Relaxed structures: InP/In0.5625Al0.4375As on In0.5625Al0.4375As(001)

Each layer is strained to the substrate's lattice, and an alloy is one quasirandom cell.

A superlattice of the two layers (Al11As24In37P24), relaxed in r2SCAN:
96
Lattice="8.3467 0 0 0 8.3467 0 0 0 35.2762" pbc="T T T"
In 4.185 4.196 0.729
In 8.334 4.196 0.713
In 4.185 8.327 0.721
In 8.334 8.326 0.676
P 2.082 4.176 2.174
P 6.264 4.191 2.204
P 2.075 8.344 2.157
P 6.271 8.329 2.188
In 2.083 2.083 3.641
In 6.264 2.083 3.647
In 2.083 6.264 3.649
In 6.264 6.264 3.68
P 0.002 2.085 5.121
P 4.172 2.084 5.114
P 0.008 6.262 5.135
P 4.165 6.263 5.129
In 0.003 0.003 6.599
In 4.171 0.003 6.597
In 0.003 4.17 6.596
In 4.171 4.17 6.593
P 2.087 0.002 8.068
P 6.261 0.001 8.065
P 2.086 4.172 8.068
P 6.261 4.173 8.065
In 2.084 2.086 9.537
In 6.263 2.086 9.537
In 2.084 6.262 9.538
In 6.263 6.262 9.538
P 0.002 2.079 11.013
P 4.172 2.086 10.998
P 0.001 6.267 11.017
P 4.173 6.261 11.003
In 0.004 0.003 12.504
In 4.171 0.003 12.469
In 0.004 4.17 12.474
In 4.171 4.17 12.465
P 2.091 4.169 13.943
P 6.256 4.162 13.928
P 2.107 0.003 13.97
P 6.241 0.01 13.955
In 2.112 2.098 15.437
In 6.236 2.099 15.429
In 2.112 6.247 15.422
In 6.238 6.247 15.388
P 8.331 6.272 16.828
P 8.344 2.072 16.864
P 4.194 6.166 16.925
P 4.177 2.179 16.961
Al 4.192 4.189 18.278
In 8.325 4.186 18.279
In 4.193 8.332 18.329
In 8.323 8.33 18.329
As 2.184 4.266 19.699
As 6.159 4.171 19.779
As 2.085 8.258 19.873
As 6.258 0.005 19.952
In 2.101 2.143 21.249
Al 6.243 2.14 21.22
Al 2.102 6.204 21.206
Al 6.244 6.208 21.203
As 8.343 6.141 22.545
As 4.176 6.153 22.57
As 4.292 2.186 22.699
As 8.228 2.194 22.672
Al 4.206 4.209 24.085
Al 8.312 4.207 24.079
In 4.21 8.305 24.084
In 8.304 8.305 24.082
As 2.087 4.179 25.378
As 6.258 4.291 25.495
As 2.093 0.004 25.588
As 6.246 8.242 25.708
In 2.11 2.156 27.061
In 6.241 2.152 27.061
In 2.109 6.2 27.061
Al 6.244 6.204 27.059
As 8.238 6.229 28.471
As 0.002 2.104 28.593
As 4.289 6.132 28.559
As 4.177 2.205 28.681
Al 4.211 4.208 30.106
In 8.308 4.209 30.12
In 4.213 8.306 30.061
In 8.304 8.3 30.071
As 2.189 4.298 31.515
As 6.155 4.178 31.646
As 2.088 8.229 31.58
As 6.254 8.344 31.71
In 2.105 2.106 32.978
Al 6.24 2.102 33.022
Al 2.106 6.245 33.013
Al 6.241 6.247 33.031
As 0.004 6.243 34.342
As 8.256 2.103 34.418
As 4.168 6.263 34.385
As 4.264 2.086 34.463
